Relaxed structures: Fm-3m Al(100) on Pm-3m KNiF3(100)

4 cells of Al(100) on 1 of KNiF3(100), with [01-1] along [011]; the film is strained by −0.1% and −0.1% in the plane and +0.2% along its normal. The learned potential PET-MAD placed the film on the substrate, for up to three pairs of terminations. DFT then relaxed up to 6 Å on each side of the interface, with the rest of the substrate held and the rest of the film rigid, and the same atoms of each slab alone.

The interface (Al24F30K10Ni10), relaxed in r2SCAN+rVV10:
74
Lattice="5.62 0 0 0 5.62 0 0 0 44.8" pbc="T T F"
F 5.616 0.002 7.029
F 2.809 2.811 7.031
K 2.814 0.005 7.114
K 0 2.812 7.116
Ni 5.619 0.001 9.001
F 1.404 1.406 9.021
F 4.213 1.405 9.02
Ni 2.81 2.811 9.002
F 1.404 4.216 9.019
F 4.215 4.215 9.021
F 0 0.001 10.988
K 2.808 0.002 11.002
F 2.808 2.811 10.989
K 5.618 2.811 11.004
Ni 0 0 12.967
F 1.405 1.405 12.967
F 4.215 1.405 12.967
Ni 2.81 2.81 12.967
F 1.405 4.215 12.967
F 4.215 4.215 12.967
F 0 0 14.954
K 2.81 0 14.954
K 0 2.81 14.954
F 2.81 2.81 14.954
Ni 0 0 16.941
F 1.405 1.405 16.941
F 4.215 1.405 16.941
Ni 2.81 2.81 16.941
F 1.405 4.215 16.941
F 4.215 4.215 16.941
F 0 0 18.928
K 2.81 0 18.928
K 0 2.81 18.928
F 2.81 2.81 18.928
Ni 5.615 0.012 20.922
F 1.405 1.412 20.912
F 4.214 1.412 20.855
Ni 2.815 2.812 20.922
F 4.215 4.222 20.912
F 1.405 4.222 20.955
K 2.825 0.027 22.826
K 5.604 2.807 22.827
F 5.531 0.101 22.911
F 2.898 2.735 22.911
F 1.403 4.23 24.523
F 1.405 1.424 24.957
Ni 2.739 2.9 25.033
F 4.209 4.241 24.959
Ni 0.073 5.566 25.033
F 4.22 1.428 25.083
Al 1.403 1.436 26.931
Al 4.207 4.243 26.932
Al 4.212 1.435 26.968
Al 1.397 4.245 27.018
Al 2.804 0.033 28.9
Al 5.614 2.842 28.901
Al 5.61 0.037 28.984
Al 2.808 2.838 28.986
Al 1.399 1.439 31.028
Al 4.209 1.439 31.029
Al 1.4 4.249 31.038
Al 4.21 4.25 31.028
Al 2.804 0.035 33.055
Al 5.614 0.035 33.055
Al 2.804 2.845 33.055
Al 5.614 2.845 33.055
Al 1.397 1.438 35.071
Al 4.207 1.438 35.071
Al 1.397 4.248 35.071
Al 4.207 4.248 35.071
Al 2.803 0.032 37.101
Al 5.612 0.032 37.101
Al 2.803 2.842 37.101
Al 5.612 2.842 37.101

The strained slab of Fm-3m Al(100) alone (Al24), relaxed in r2SCAN+rVV10:
24
Lattice="5.62 0 0 0 5.62 0 0 0 24" pbc="T T F"
Al 1.408 1.404 6.856
Al 4.218 1.404 6.856
Al 1.408 4.214 6.856
Al 4.218 4.214 6.856
Al 0.003 2.809 8.883
Al 2.813 2.809 8.883
Al 0.003 5.619 8.883
Al 2.813 5.619 8.883
Al 1.409 1.404 10.948
Al 4.219 1.404 10.948
Al 1.409 4.214 10.948
Al 4.219 4.214 10.948
Al 0.004 2.809 13.01
Al 2.814 2.809 13.01
Al 0.004 5.619 13.01
Al 2.814 5.619 13.01
Al 1.407 1.403 15.026
Al 4.216 1.403 15.026
Al 1.407 4.213 15.026
Al 4.216 4.213 15.026
Al 0.002 2.806 17.057
Al 2.812 2.806 17.057
Al 0.002 5.616 17.057
Al 2.812 5.616 17.057

The interface (Al24F30K10Ni10), relaxed in r2SCAN+rVV10:
74
Lattice="5.62 0 0 0 5.62 0 0 0 44.8" pbc="T T F"
F 1.404 1.408 6.843
F 4.214 1.406 6.841
F 1.404 4.216 6.841
F 4.214 4.218 6.843
Ni 0 0.002 6.954
Ni 2.811 2.812 6.953
K 2.813 0.002 8.829
K 0 2.815 8.832
F 0 0.001 8.887
F 2.808 2.811 8.888
Ni 0 0 10.863
F 1.404 1.407 10.854
F 4.213 1.404 10.854
Ni 2.811 2.81 10.864
F 1.406 4.214 10.853
F 4.215 4.213 10.854
F 0 0 12.835
K 2.81 0 12.835
K 0 2.81 12.835
F 2.81 2.81 12.835
Ni 0 0 14.822
F 1.405 1.405 14.822
F 4.215 1.405 14.822
Ni 2.81 2.81 14.822
F 1.405 4.215 14.822
F 4.215 4.215 14.822
F 0 0 16.809
K 2.81 0 16.809
K 0 2.81 16.809
F 2.81 2.81 16.809
Ni 0 0 18.796
F 1.405 1.405 18.796
F 4.215 1.405 18.796
Ni 2.81 2.81 18.796
F 1.405 4.215 18.796
F 4.215 4.215 18.796
K 0 2.809 20.772
F 2.81 2.809 20.76
F 0 5.619 20.802
K 2.81 5.619 20.772
F 1.42 1.418 22.801
F 4.2 1.418 22.801
Ni 2.81 2.808 22.765
F 1.42 4.198 22.801
F 4.2 4.198 22.801
Ni 0 5.618 22.805
K 0 2.808 24.656
F 0 5.618 24.73
K 2.81 5.618 24.656
F 2.81 2.81 25.405
Al 2.809 2.812 27.267
Al 5.617 0.007 27.85
Al 2.807 0.004 27.961
Al 5.619 2.817 27.961
Al 1.417 1.426 29.861
Al 4.198 1.426 29.861
Al 1.417 4.208 29.863
Al 4.199 4.208 29.862
Al 2.808 0.008 31.939
Al 5.618 0.007 31.897
Al 2.808 2.817 31.922
Al 5.618 2.817 31.939
Al 1.403 1.413 33.972
Al 4.213 1.413 33.972
Al 1.403 4.223 33.972
Al 4.213 4.223 33.972
Al 2.806 0.006 35.988
Al 5.616 0.006 35.988
Al 2.806 2.816 35.988
Al 5.616 2.816 35.988
Al 1.401 1.409 38.019
Al 4.211 1.409 38.019
Al 1.401 4.219 38.019
Al 4.211 4.219 38.019
